Relaxed surfaces of YNi2Zn3 (P6/mmm)

Miller indices refer to the conventional cell with roughly a = 5.0 Å, c = 4.0 Å. A slab's termination, or an adsorbate's site, needn't be the most stable one. Unless it was free, the lattice is the bulk crystal's, which may come from another functional.

A (10-10) slab (4 Ni, 2 Y and 6 Zn atoms), relaxed in RPBE with the first 6 atoms held:
12
Lattice="4.1135 0 0 0 5.2011 0 0 0 22.8072" pbc="T T F"
Zn 2.057 2.601 6.328
Y 0 0 6.6
Ni 0 2.601 7.851
Zn 2.057 1.3 8.652
Zn 2.057 3.901 8.652
Ni 0 0 9.403
Y 0 2.601 10.838
Zn 2.057 0 10.941
Ni 0 0 12.48
Zn 2.057 1.295 13.25
Zn 2.057 3.906 13.25
Ni 0 2.601 13.428

A (10-10) slab (4 Ni, 2 Y and 6 Zn atoms), relaxed in RPBE with the first 6 atoms held:
12
Lattice="4.1135 0 0 0 5.2011 0 0 0 22.8072" pbc="T T F"
Ni 0 2.601 6.83
Zn 2.057 1.292 7.062
Zn 2.057 3.909 7.062
Ni 0 0 7.836
Zn 2.057 0 9.403
Y 0 2.601 9.403
Ni 0 0 10.908
Zn 2.057 1.307 11.648
Zn 2.057 3.894 11.648
Ni 0 2.601 12.457
Y 0 0 13.706
Zn 2.057 2.601 13.98

A (10-10) slab with N added as an adsorbate (1 N, 8 Ni, 4 Y and 12 Zn atoms), relaxed in RPBE with the first 12 atoms held:
25
Lattice="4.1135 5.2011 0 -4.1135 5.2011 0 0 0 22.8072" pbc="T T F"
Ni 0 2.601 6.83
Ni 0 7.802 6.83
Zn -2.057 3.909 7.062
Zn 2.057 3.909 7.062
Zn -2.057 6.493 7.062
Zn 2.057 6.493 7.062
Ni 0 0 7.836
Ni 0 5.201 7.836
Y 0 2.601 9.403
Zn -2.057 5.201 9.403
Zn 2.057 5.201 9.403
Y 0 7.802 9.403
Ni 0.003 0.007 10.92
Ni -0.003 5.209 10.92
Zn 2.057 3.905 11.624
Zn -2.057 6.503 11.619
Zn 2.057 6.544 11.619
Zn -2.057 3.903 11.758
Ni 0.038 2.632 12.393
Ni -0.038 7.833 12.393
Y 0.124 5.23 13.862
Y 3.989 5.23 13.862
Zn -2.057 7.696 13.922
Zn 2.057 7.723 14.049
N 2.057 5.777 14.539

A (10-10) slab with N added as an adsorbate (1 N, 8 Ni, 4 Y and 12 Zn atoms), relaxed in RPBE with the first 12 atoms held:
25
Lattice="4.1135 5.2011 0 -4.1135 5.2011 0 0 0 22.8072" pbc="T T F"
Ni 0 2.601 6.83
Ni 0 7.802 6.83
Zn -2.057 3.909 7.062
Zn 2.057 3.909 7.062
Zn -2.057 6.493 7.062
Zn 2.057 6.493 7.062
Ni 0 0 7.836
Ni 0 5.201 7.836
Y 0 2.601 9.403
Zn -2.057 5.201 9.403
Zn 2.057 5.201 9.403
Y 0 7.802 9.403
Ni -4.096 5.201 10.916
Ni -0.018 5.201 10.916
Zn 2.057 3.888 11.601
Zn 2.057 6.514 11.601
Zn -2.057 3.883 11.697
Zn -2.057 6.519 11.697
Ni 0 2.601 12.437
Ni 0 7.802 12.437
Y 0.044 5.201 13.844
Y 4.07 5.201 13.844
Zn 2.057 2.804 14.002
Zn 2.057 7.599 14.002
N 2.057 5.201 14.494
